Relaxed structures: F-43m GaN(110) on R-3 CaPtF6(12-32)

5 cells of GaN(110) on 1 of CaPtF6(12-32), with [1-11] along [2-201]; the film is strained by −0.7% and −3.6% in the plane and +1.8% along its normal. The learned potential PET-MAD placed the film on the substrate, for up to three pairs of terminations. DFT then relaxed up to 6 Å on each side of the interface, with the rest of the substrate held and the rest of the film rigid, and the same atoms of each slab alone.

The interface (12 Ca, 72 F, 60 Ga, 60 N and 12 Pt atoms), relaxed in r2SCAN+rVV10:
216
Lattice="7.685 0 0 2.3397 8.9031 0 0 0 53.76" pbc="T T F"
F 2.44 6.225 7.392
F 7.499 6.769 8.207
F 9.304 8.85 8.221
Pt 9.299 7.024 8.908
F 3.867 0.51 9.036
Ca 5.672 7.256 9.412
F 3.431 7.234 9.597
F 1.224 1.139 9.736
F 2.972 3.144 9.752
F 1.569 5.308 9.821
Ca 6.758 1.123 10.339
F 8.409 7.9 10.438
Pt 2.967 1.415 10.532
F 7.036 3.335 10.758
F 6.673 6.039 10.906
F 4.544 4.574 11.233
F 4.742 1.658 11.268
F 5.281 8.496 11.37
Ca 2.381 4.566 11.859
F 2.088 2.293 12.004
Pt 6.286 4.558 12.08
F 7.492 0.6 12.426
F 2.671 6.781 12.409
F 8.046 4.637 12.88
F 7.756 7.787 12.911
F 5.89 3.074 13.248
F 5.535 5.806 13.353
Ca 5.681 8.025 13.659
Pt 9.524 8.025 13.659
F 3.655 1.333 14.015
F 3.154 4.081 14.091
F 1.092 2.356 14.45
F 3.588 8.239 14.489
F 9.21 6.514 14.847
F 6.369 0.359 14.924
Pt 2.841 2.57 15.279
Ca 6.683 2.57 15.279
F 6.997 4.782 15.634
F 6.496 7.53 15.711
F 4.59 2.784 16.108
F 4.433 5.804 16.069
F 2.527 1.059 16.466
F 2.026 3.807 16.543
Ca 2.34 6.019 16.898
Pt 6.182 6.019 16.898
F 7.498 2.075 17.33
F 2.654 8.23 17.253
F 5.435 0.35 17.689
F 7.931 6.233 17.727
F 5.869 4.508 18.086
F 5.367 7.255 18.162
Ca 3.342 0.564 18.517
Pt 7.184 0.564 18.517
F 3.655 2.776 18.873
F 3.154 5.524 18.949
F 1.248 0.778 19.346
F 1.092 3.798 19.308
F 9.21 7.956 19.705
F 6.369 1.801 19.782
Pt 2.841 4.012 20.137
Ca 6.683 4.012 20.137
F 6.997 6.224 20.492
F 4.156 0.069 20.569
F 4.433 7.247 20.927
F 4.59 4.227 20.966
F 2.527 2.501 21.324
F 2.026 5.249 21.401
Pt 6.18 7.46 21.743
F 0.355 0.82 21.812
Ca 2.339 7.46 21.794
F 7.646 3.603 22.212
F 5.646 2.003 22.36
F 7.918 7.746 22.538
F 5.942 5.95 22.943
F 5.351 8.712 22.973
Pt 7.379 1.962 23.217
Ca 3.576 1.986 23.257
F 3.448 6.785 23.651
F 3.28 4.036 24.059
F 7.143 0.288 24.173
F 1.429 1.899 24.186
F 8.733 5.621 24.21
F 6.752 3.064 24.707
F 4.693 1.084 24.901
Ca 6.661 5.35 25.044
Pt 2.794 5.636 25.067
F 4.57 5.644 25.802
F 7.316 7.369 25.836
F 2.469 7.284 26.035
Ca 0.653 0.637 26.072
F 4.96 8.58 26.055
F 2.004 4.452 26.433
Pt 4.403 0.106 26.658
F 6.299 0.416 27.117
F 3.812 1.889 27.246
F 6.757 5.216 27.196
N 1.289 0.939 28.434
N 6.311 8.1 28.436
N 6.495 2.806 28.607
N 3.928 4.653 28.586
Ga 2.104 4.806 28.592
Ga 7.16 6.343 28.591
N 9 6.465 28.594
Ga 4.666 2.981 28.672
Ga 4.433 8.207 28.762
Ga 7.156 1.136 28.861
Ga 2.002 1.925 30.068
N 3.917 1.906 30.148
N 1.355 3.718 30.092
Ga 7.114 3.729 30.135
Ga 4.607 0.137 30.178
Ga 4.516 5.459 30.181
N 6.432 5.531 30.189
Ga 9.557 7.228 30.204
N 3.817 7.255 30.241
N 6.502 0.1 30.279
Ga 7.156 1.045 31.846
N 1.398 1.059 31.754
Ga 4.55 2.792 31.786
N 6.482 2.841 31.794
Ga 1.955 4.558 31.769
N 3.88 4.59 31.81
Ga 7.04 6.362 31.81
N 8.964 6.357 31.831
Ga 4.419 8.166 31.839
N 6.34 8.159 31.787
Ga 4.622 0.131 33.413
N 6.547 0.141 33.429
Ga 2.013 1.915 33.397
N 3.94 1.924 33.409
N 1.334 3.707 33.403
Ga 7.091 3.699 33.41
Ga 4.486 5.466 33.412
N 6.411 5.496 33.419
Ga 9.568 7.244 33.421
N 3.808 7.27 33.423
N 1.402 1.039 35.027
Ga 7.16 1.021 35.027
Ga 4.554 2.801 35.027
N 6.481 2.82 35.027
Ga 1.948 4.582 35.027
N 3.875 4.6 35.027
Ga 7.027 6.363 35.027
N 8.954 6.381 35.027
Ga 4.421 8.143 35.027
N 6.348 8.162 35.027
Ga 4.621 0.13 36.645
N 6.547 0.149 36.645
Ga 2.015 1.911 36.645
N 3.941 1.929 36.645
N 1.335 3.71 36.645
Ga 7.094 3.692 36.645
Ga 4.488 5.472 36.645
N 6.414 5.491 36.645
N 3.808 7.271 36.645
Ga 9.567 7.253 36.645
N 1.402 1.039 38.262
Ga 7.16 1.021 38.262
Ga 4.554 2.801 38.262
N 6.481 2.82 38.262
Ga 1.948 4.582 38.262
N 3.875 4.6 38.262
Ga 7.027 6.363 38.262
N 8.954 6.381 38.262
Ga 4.421 8.143 38.262
N 6.348 8.162 38.262
Ga 4.621 0.13 39.88
N 6.547 0.149 39.88
Ga 2.015 1.911 39.88
N 3.941 1.929 39.88
N 1.335 3.71 39.88
Ga 7.094 3.692 39.88
Ga 4.488 5.472 39.88
N 6.414 5.491 39.88
N 3.808 7.271 39.88
Ga 9.567 7.253 39.88
N 1.402 1.039 41.497
Ga 7.16 1.021 41.497
Ga 4.554 2.801 41.497
N 6.481 2.82 41.497
Ga 1.948 4.582 41.497
N 3.875 4.6 41.497
Ga 7.027 6.363 41.497
N 8.954 6.381 41.497
Ga 4.421 8.143 41.497
N 6.348 8.162 41.497
Ga 4.628 0.138 43.092
N 6.554 0.156 43.116
Ga 2.021 1.918 43.092
N 3.948 1.937 43.116
N 1.342 3.717 43.116
Ga 7.1 3.699 43.092
Ga 4.494 5.48 43.092
N 6.421 5.498 43.116
N 3.815 7.278 43.116
Ga 9.573 7.26 43.092
N 1.401 1.035 44.722
N 6.48 2.815 44.722
N 3.874 4.596 44.722
N 8.953 6.377 44.722
N 6.347 8.157 44.722
Ga 7.169 1.032 44.763
Ga 4.563 2.813 44.763
Ga 1.957 4.593 44.763
Ga 7.036 6.374 44.763
Ga 4.43 8.155 44.763
Ga 4.745 0.3 46.147
Ga 2.139 2.08 46.147
Ga 7.218 3.861 46.147
Ga 4.612 5.642 46.147
Ga 2.006 7.422 46.147
N 6.557 0.156 46.382
N 3.951 1.937 46.382
N 1.345 3.717 46.382
N 6.424 5.498 46.382
N 3.818 7.278 46.382

The strained slab of F-43m GaN(110) alone (60 Ga and 60 N atoms), relaxed in r2SCAN+rVV10:
120
Lattice="7.685 0 0 2.3397 8.9031 0 0 0 32" pbc="T T F"
N 1.41 1.062 7.07
N 6.489 2.842 7.07
N 3.883 4.623 7.069
N 8.962 6.404 7.07
N 6.356 8.184 7.07
Ga 7.28 1.204 7.296
Ga 4.674 2.985 7.296
Ga 2.068 4.765 7.296
Ga 7.147 6.546 7.296
Ga 4.541 8.327 7.296
Ga 4.626 0.152 8.69
N 6.543 0.155 8.728
Ga 2.02 1.932 8.69
N 3.937 1.935 8.728
N 1.331 3.716 8.728
Ga 7.099 3.713 8.69
Ga 4.493 5.494 8.69
N 6.41 5.497 8.728
N 3.804 7.277 8.728
Ga 9.572 7.274 8.69
N 1.405 1.056 10.34
N 6.484 2.837 10.34
N 3.878 4.618 10.34
N 8.957 6.398 10.339
N 6.351 8.179 10.34
Ga 7.164 1.039 10.357
Ga 4.558 2.82 10.357
Ga 1.951 4.6 10.357
Ga 7.03 6.381 10.358
Ga 4.424 8.162 10.358
Ga 4.62 0.143 11.954
N 6.546 0.16 11.96
Ga 2.014 1.924 11.954
N 3.94 1.941 11.96
N 1.334 3.722 11.96
Ga 7.093 3.705 11.954
Ga 4.487 5.485 11.954
N 6.413 5.502 11.96
N 3.807 7.283 11.96
Ga 9.565 7.266 11.954
Ga 7.16 1.035 13.57
N 1.401 1.053 13.57
Ga 4.554 2.815 13.57
N 6.48 2.834 13.57
Ga 1.948 4.596 13.57
N 3.874 4.614 13.57
Ga 7.027 6.377 13.57
N 8.953 6.395 13.57
Ga 4.421 8.157 13.57
N 6.347 8.176 13.57
Ga 4.62 0.144 15.188
N 6.547 0.163 15.188
Ga 2.014 1.925 15.188
N 3.941 1.943 15.188
N 1.335 3.724 15.188
Ga 7.093 3.706 15.188
Ga 4.487 5.486 15.188
N 6.414 5.505 15.188
N 3.808 7.285 15.188
Ga 9.566 7.267 15.188
Ga 7.16 1.035 16.806
N 1.401 1.053 16.806
Ga 4.554 2.815 16.806
N 6.48 2.834 16.806
Ga 1.948 4.596 16.806
N 3.874 4.614 16.806
Ga 7.027 6.377 16.806
N 8.953 6.395 16.806
Ga 4.421 8.157 16.806
N 6.347 8.176 16.806
Ga 4.62 0.144 18.423
N 6.547 0.163 18.423
Ga 2.014 1.925 18.423
N 3.941 1.943 18.423
N 1.335 3.724 18.423
Ga 7.093 3.706 18.423
Ga 4.487 5.486 18.423
N 6.414 5.505 18.423
N 3.808 7.285 18.423
Ga 9.566 7.267 18.423
Ga 7.16 1.035 20.041
N 1.401 1.053 20.041
Ga 4.554 2.815 20.041
N 6.48 2.834 20.041
Ga 1.948 4.596 20.041
N 3.874 4.614 20.041
Ga 7.027 6.377 20.041
N 8.953 6.395 20.041
Ga 4.421 8.157 20.041
N 6.347 8.176 20.041
Ga 4.627 0.152 21.635
Ga 2.021 1.932 21.635
Ga 7.1 3.713 21.635
Ga 4.494 5.494 21.635
Ga 9.573 7.274 21.635
N 6.553 0.17 21.66
N 3.947 1.95 21.66
N 1.341 3.731 21.66
N 6.42 5.512 21.66
N 3.814 7.292 21.66
N 1.4 1.049 23.265
Ga 7.168 1.046 23.307
Ga 4.562 2.827 23.307
N 6.479 2.829 23.265
Ga 1.956 4.607 23.307
N 3.873 4.61 23.265
Ga 7.035 6.388 23.307
N 8.952 6.39 23.265
Ga 4.429 8.168 23.307
N 6.346 8.171 23.265
Ga 4.744 0.314 24.691
Ga 2.138 2.095 24.691
Ga 7.217 3.875 24.691
Ga 4.611 5.656 24.691
Ga 2.005 7.436 24.691
N 6.557 0.17 24.925
N 3.951 1.95 24.925
N 1.344 3.731 24.925
N 6.423 5.512 24.925
N 3.817 7.292 24.925
